Relaxed surfaces of Th6In2O (Fm-3m)

Miller indices refer to the conventional cell with roughly a = 10.0 Å. A slab's termination, or an adsorbate's site, needn't be the most stable one. Unless it was free, the lattice is the bulk crystal's, which may come from another functional.

A (111) slab (8 In, 4 O and 24 Th atoms, net moment 1.8 μB), relaxed in r2SCAN:
36
Lattice="7.0763 0 0 0 12.2565 0 0 0 27.1756" pbc="T T F"
O 0 0.127 8.569
Th 3.538 4.345 9.195
Th 1.929 1.047 9.255
Th 5.148 1.047 9.255
In 0 4.118 9.288
Th 1.869 7.162 9.324
Th 5.207 7.162 9.324
Th 0 10.169 9.381
In 3.538 10.251 9.362
Th 1.82 3.036 12.039
Th 5.257 3.036 12.039
Th 0 6.221 12.035
In 3.538 6.123 12.093
In 0 12.23 12.137
Th 1.793 9.182 12.22
Th 5.284 9.182 12.22
Th 3.538 12.234 12.302
O 0 4.141 13.335
O 3.538 10.158 13.841
Th 0 2.066 14.873
In 3.538 2.069 15.038
Th 1.745 5.117 14.956
Th 5.331 5.117 14.956
Th 3.538 8.078 15.14
In 0 8.176 15.083
Th 1.719 11.263 15.137
Th 5.358 11.263 15.137
In 0 4.048 17.814
Th 3.538 4.13 17.795
Th 1.609 0.995 17.921
Th 5.467 0.995 17.921
Th 1.669 7.137 17.851
Th 5.407 7.137 17.851
In 3.538 10.181 17.888
Th 0 9.954 17.98
O 3.538 1.915 18.607

A (111) slab (4 In, 2 O and 12 Th atoms, net moment 1 μB), relaxed in r2SCAN with the first 9 atoms held:
18
Lattice="7.0763 0 0 -3.5382 6.1283 0 0 0 25.7311" pbc="T T F"
In 0 0 12.143
Th 3.538 0.015 12.133
Th 1.782 3.057 12.133
Th 5.294 3.057 12.133
O 0 4.086 13.588
Th 0 2.028 15.043
In 3.538 2.043 15.032
Th -1.782 5.114 15.043
Th 1.782 5.114 15.043
O 0 0 8.172
Th 1.757 1.014 9.224
Th 5.319 1.014 9.224
Th 3.538 4.099 9.224
In 0 4.086 9.322
Th 1.858 1.073 17.793
Th 5.218 1.073 17.793
Th 3.538 3.983 17.793
In 0 4.086 17.846

A (100) slab (6 In, 3 O and 18 Th atoms, net moment 2.7 μB), relaxed in r2SCAN with the first 9 atoms held:
27
Lattice="7.0763 0 0 0 7.0763 0 0 0 28.1476" pbc="T T F"
Th 1.756 1.756 12.814
Th 5.32 1.756 12.814
O 3.538 3.538 12.814
Th 1.756 5.32 12.814
Th 5.32 5.32 12.814
Th 0 0 15.297
In 3.538 0 15.316
In 0 3.538 15.316
Th 3.538 3.538 15.334
O 0 0 7.466
Th 1.732 1.732 7.927
Th 5.344 1.732 7.927
Th 1.732 5.344 7.927
Th 5.344 5.344 7.927
Th 0 0 10.315
In 3.538 0 10.318
In 0 3.538 10.318
Th 3.538 3.538 10.283
Th 1.771 1.771 17.804
Th 5.305 1.771 17.804
Th 1.771 5.305 17.804
Th 5.305 5.305 17.804
O 0 0 18.629
In 3.538 0 20.193
In 0 3.538 20.193
Th 3.538 3.538 20.244
Th 0 0 20.7

A (311) slab (16 In, 8 O and 48 Th atoms, net moment 1.5 μB), relaxed in r2SCAN:
72
Lattice="12.2565 0 0 4.0855 13.5501 0 0 0 27.6894" pbc="T T F"
O 4.734 13.361 8.316
Th 11.624 11.237 8.58
Th 2.225 1.394 8.708
Th 9.416 4.579 8.661
Th 2.867 4.712 8.702
Th 5.164 11.176 8.738
Th 3.886 8.058 8.75
In 8.058 1.255 8.858
In 10.169 8.032 8.867
Th 11.138 0.367 9.761
Th 7.054 7.147 9.823
Th 5.987 3.706 9.857
Th 13.233 7.067 10.009
Th 5.126 0.293 10.142
In 12.286 3.623 10.108
Th 8.217 10.454 10.122
In 14.41 10.52 10.16
O 10.603 11.596 10.383
O 8.329 4.883 10.492
In 4.096 6.157 11.5
In 6.123 12.935 11.548
Th 3.101 2.845 11.623
Th 9.236 2.737 11.701
Th 10.324 6.129 11.705
Th 5.185 9.44 11.661
Th 11.394 9.489 11.754
Th 12.363 12.93 11.768
Th 7.169 5.255 12.895
In 6.101 1.885 12.979
In 8.206 8.588 13.004
Th 9.315 11.939 12.973
Th 12.18 1.799 13.08
Th 13.283 5.234 13.085
Th 14.305 8.575 13.097
Th 15.315 12.168 13.08
O 4.051 10.092 13.785
O 2.077 2.842 13.904
Th 3.069 0.767 14.61
Th 4.08 4.36 14.593
Th 5.102 7.7 14.605
Th 6.205 11.135 14.61
Th 9.07 0.995 14.716
In 10.178 4.346 14.685
In 12.284 11.049 14.71
Th 11.216 7.679 14.795
Th 6.022 0.005 15.921
Th 6.99 3.445 15.935
Th 13.2 3.494 16.029
Th 8.061 6.805 15.984
Th 9.149 10.197 15.989
In 0.005 0 16.142
Th 15.284 10.09 16.066
In 14.289 6.777 16.189
O 10.056 8.051 17.198
O 7.781 1.338 17.306
In 3.975 2.414 17.53
Th 13.259 12.641 17.547
Th 10.168 2.481 17.568
In 6.099 9.312 17.582
Th 5.152 5.867 17.681
Th 12.398 9.228 17.832
Th 11.331 5.787 17.866
Th 7.247 12.567 17.929
In 8.216 4.902 18.822
In 10.327 11.68 18.831
Th 2.242 4.876 18.939
Th 0.965 1.758 18.952
Th 3.262 8.222 18.987
Th 8.968 8.356 19.028
Th 3.903 11.54 18.982
Th 6.76 1.697 19.109
O 5.48 13.124 19.374

A (211) slab (10 In, 5 O and 30 Th atoms, net moment 0.5 μB), relaxed in r2SCAN:
45
Lattice="7.0763 0 0 0 17.3334 0 0 0 25.8188" pbc="T T F"
Th 1.793 1.447 8.045
Th 5.284 1.447 8.045
Th 0 16.173 8.666
Th 0 7.453 8.911
In 3.538 16.024 8.92
In 3.538 7.068 9.113
O 3.538 12.146 9.442
Th 1.763 4.345 9.829
Th 5.313 4.345 9.829
Th 1.552 13.133 9.865
Th 5.524 13.133 9.865
Th 3.538 10.08 10.506
O 0 6.203 10.661
In 0 10.146 10.794
In 0 1.457 10.877
Th 3.538 1.545 10.961
Th 1.715 15.897 11.854
Th 5.361 15.897 11.854
Th 1.825 7.317 12.058
Th 5.252 7.317 12.058
Th 0 4.417 12.805
O 3.538 0 12.909
In 3.538 4.355 12.932
In 3.538 12.978 12.887
Th 0 12.916 13.014
Th 1.825 10.016 13.76
Th 5.252 10.016 13.76
Th 1.715 1.437 13.965
Th 5.361 1.437 13.965
Th 3.538 15.789 14.858
In 0 15.877 14.942
In 0 7.187 15.025
O 0 11.131 15.158
Th 3.538 7.253 15.313
Th 1.552 4.2 15.954
Th 5.524 4.2 15.954
Th 1.763 12.989 15.99
Th 5.313 12.989 15.99
O 3.538 5.188 16.377
In 3.538 10.265 16.706
In 3.538 1.309 16.899
Th 0 9.881 16.907
Th 0 1.161 17.153
Th 1.793 15.886 17.774
Th 5.284 15.886 17.774
